Relaxed structures from a DFT study of O2 adsorbed on fluorinated α-Al2O3(0001), with 15.3 bridging F per nm²

They can include metastable forms and reference structures, such as a clean host or a free molecule. Learned potentials proposed many of the starting structures, and made any amorphous part.

A slab (Al42F42O44, net moment 2 μB), relaxed in r2SCAN+rVV10 with the first 28 atoms held:
128
Lattice="12.5758 0 0 -6.2879 10.891 0 0 0 23" pbc="T T F"
F 10.91 0.639 5
F 1.387 1.123 5.001
F 3.873 1.349 5.001
F 6.419 2.195 5.001
F 9.472 2.679 5
F -0.618 2.905 5
F 1.928 3.751 5
F 4.981 4.235 5
F 7.466 4.461 5
F -2.563 5.307 5
F 0.489 5.791 5
F 2.975 6.017 5
F 5.521 6.863 5
F -4.002 7.347 5
F -1.516 7.573 5
F 1.03 8.419 5.001
F 4.082 8.903 5
F 6.568 9.129 5
F -3.462 9.975 5
F -0.409 10.459 5
F 2.077 10.684 5
Al 5.391 1.038 5.824
Al 0.899 2.593 5.824
Al 8.984 4.149 5.824
Al 4.492 5.705 5.824
Al 0.001 7.261 5.824
Al -4.49 8.817 5.824
Al 3.594 10.373 5.824
Al 2.696 0.519 6.153
Al 10.78 2.075 6.152
Al 6.289 3.631 6.152
Al 1.797 5.186 6.152
Al -2.694 6.742 6.152
Al 5.391 8.298 6.152
Al 0.899 9.854 6.152
O 4.28 0.076 7.066
O 6.778 0.556 7.066
O 9.605 0.924 7.066
O -0.212 1.632 7.066
O 2.287 2.112 7.066
O 5.114 2.48 7.066
O 7.873 3.188 7.066
O 10.371 3.668 7.066
O 0.622 4.036 7.065
O 3.382 4.744 7.066
O 5.88 5.224 7.066
O 8.707 5.592 7.066
O -1.11 6.3 7.066
O 1.389 6.78 7.066
O 4.215 7.148 7.066
O 6.975 7.856 7.066
O -3.103 8.336 7.066
O -0.276 8.703 7.066
O 2.483 9.412 7.066
O 4.982 9.891 7.066
O -4.767 10.259 7.066
Al 0.001 0 7.881
Al 8.085 1.556 7.881
Al 3.594 3.112 7.881
Al -0.897 4.668 7.881
Al 7.187 6.224 7.881
Al 2.696 7.779 7.881
Al -1.796 9.335 7.881
Al 5.391 1.038 8.426
Al 0.899 2.594 8.426
Al 8.983 4.15 8.426
Al 4.492 5.705 8.426
Al 0.001 7.261 8.426
Al -4.49 8.817 8.426
Al 3.594 10.373 8.425
O 8.362 0.113 9.242
O 11.188 0.483 9.241
O 1.113 0.961 9.241
O 3.87 1.669 9.242
O 6.697 2.038 9.242
O 9.197 2.518 9.242
O -0.621 3.226 9.24
O 2.206 3.594 9.242
O 4.706 4.073 9.242
O 7.463 4.78 9.242
O -2.286 5.15 9.242
O 0.214 5.629 9.242
O 2.972 6.336 9.242
O 5.799 6.706 9.242
O 8.299 7.185 9.242
O -1.519 7.892 9.242
O 1.307 8.262 9.242
O 3.807 8.74 9.242
O 6.565 9.448 9.242
O -3.184 9.818 9.242
O -0.684 10.296 9.242
Al 2.696 0.519 10.163
Al 10.78 2.076 10.161
Al 6.289 3.631 10.163
Al 1.797 5.186 10.163
Al -2.694 6.742 10.163
Al 5.39 8.298 10.162
Al 0.899 9.854 10.163
Al 0.001 0 10.476
Al 8.086 1.556 10.477
Al 3.594 3.112 10.476
Al -0.897 4.668 10.476
Al 7.187 6.224 10.476
Al 2.696 7.779 10.476
Al -1.796 9.336 10.476
F 7.057 0.401 11.312
F 9.602 1.242 11.31
F -0.48 1.474 11.304
F 2.565 1.957 11.31
F 5.109 2.798 11.311
F 7.6 3.024 11.311
F -1.926 3.512 11.311
F 0.617 4.354 11.31
F 3.108 4.58 11.311
F 6.159 5.069 11.311
F 8.702 5.911 11.311
F -1.383 6.136 11.311
F 1.667 6.624 11.311
F 4.21 7.466 11.311
F 6.701 7.693 11.31
F -2.824 8.181 11.311
F -0.281 9.023 11.311
F 2.21 9.248 11.311
F 5.258 9.737 11.309
F -4.773 10.579 11.312
F -2.282 10.804 11.311
O 11.792 0.29 13.991
O 11.02 1.209 14.104

A slab (Al42F42O44, net moment 2 μB), relaxed in r2SCAN+rVV10 with the first 28 atoms held:
128
Lattice="12.5758 0 0 -6.2879 10.891 0 0 0 23" pbc="T T F"
F 10.91 0.64 5
F 1.39 1.12 5
F 3.87 1.35 5
F 6.42 2.19 5
F 9.47 2.68 5
F -0.62 2.9 5
F 1.93 3.75 5
F 4.98 4.24 5
F 7.47 4.46 5
F -2.56 5.31 5
F 0.49 5.79 5
F 2.98 6.02 5
F 5.52 6.86 5
F -4 7.35 5
F -1.52 7.57 5
F 1.03 8.42 5
F 4.08 8.9 5
F 6.57 9.13 5
F -3.46 9.98 5
F -0.41 10.46 5
F 2.08 10.68 5
Al 5.39 1.04 5.82
Al 0.9 2.59 5.82
Al 8.98 4.15 5.82
Al 4.49 5.7 5.82
Al 0 7.26 5.82
Al -4.49 8.82 5.82
Al 3.59 10.37 5.82
Al 2.696 0.519 6.155
Al 10.778 2.074 6.153
Al 6.289 3.63 6.154
Al 1.797 5.186 6.152
Al -2.695 6.742 6.154
Al 5.39 8.296 6.152
Al 0.897 9.854 6.154
O 4.281 0.077 7.065
O 6.778 0.556 7.064
O 9.603 0.923 7.064
O -0.212 1.631 7.065
O 2.286 2.112 7.065
O 5.112 2.481 7.063
O 7.872 3.187 7.064
O 10.37 3.668 7.064
O 0.621 4.034 7.063
O 3.381 4.742 7.064
O 5.88 5.223 7.064
O 8.705 5.591 7.064
O -1.11 6.299 7.065
O 1.388 6.779 7.064
O 4.215 7.146 7.065
O 6.975 7.855 7.064
O -3.103 8.337 7.065
O -0.277 8.703 7.064
O 2.482 9.41 7.065
O 4.98 9.89 7.063
O -4.768 10.259 7.065
Al 8.085 1.556 7.88
Al 3.593 3.111 7.881
Al -0.898 4.667 7.879
Al 7.186 6.224 7.879
Al 2.695 7.778 7.88
Al -1.796 9.335 7.88
Al -6.288 10.89 7.879
Al 5.39 1.036 8.424
Al 0.898 2.592 8.423
Al 8.983 4.149 8.423
Al 4.492 5.705 8.423
Al 0 7.26 8.423
Al -4.491 8.816 8.423
Al 3.593 10.372 8.423
O 8.361 0.112 9.241
O 11.188 0.482 9.24
O 1.112 0.961 9.241
O 3.87 1.668 9.24
O 6.696 2.038 9.24
O 9.196 2.516 9.24
O -0.622 3.224 9.24
O 2.205 3.593 9.24
O 4.705 4.072 9.24
O 7.463 4.78 9.24
O -2.286 5.15 9.239
O 0.214 5.628 9.24
O 2.972 6.335 9.24
O 5.799 6.705 9.24
O 8.299 7.184 9.239
O -1.52 7.892 9.24
O 1.307 8.261 9.24
O 3.807 8.74 9.24
O 6.564 9.448 9.239
O -3.184 9.817 9.241
O -0.684 10.296 9.24
Al 2.695 0.518 10.162
Al 10.779 2.074 10.161
Al 6.288 3.63 10.161
Al 1.797 5.186 10.161
Al -2.694 6.742 10.16
Al 5.39 8.298 10.159
Al 0.899 9.853 10.162
Al 0 0 10.474
Al 8.085 1.556 10.475
Al 3.593 3.111 10.475
Al -0.898 4.667 10.474
Al 7.186 6.223 10.474
Al 2.695 7.778 10.475
Al -1.796 9.335 10.475
F 7.056 0.4 11.309
F 9.599 1.242 11.309
F -0.486 1.468 11.309
F 2.565 1.956 11.309
F 5.108 2.798 11.309
F 7.599 3.024 11.309
F -1.927 3.512 11.308
F 0.616 4.354 11.309
F 3.107 4.58 11.309
F 6.157 5.068 11.308
F 8.703 5.908 11.306
F -1.384 6.136 11.309
F 1.667 6.624 11.309
F 4.211 7.465 11.308
F 6.702 7.694 11.305
F -2.825 8.179 11.308
F -0.282 9.021 11.309
F 2.21 9.247 11.309
F 5.259 9.736 11.309
F -4.773 10.576 11.309
F -2.282 10.803 11.31
O 7.412 6.519 13.962
O 8.203 7.428 13.986
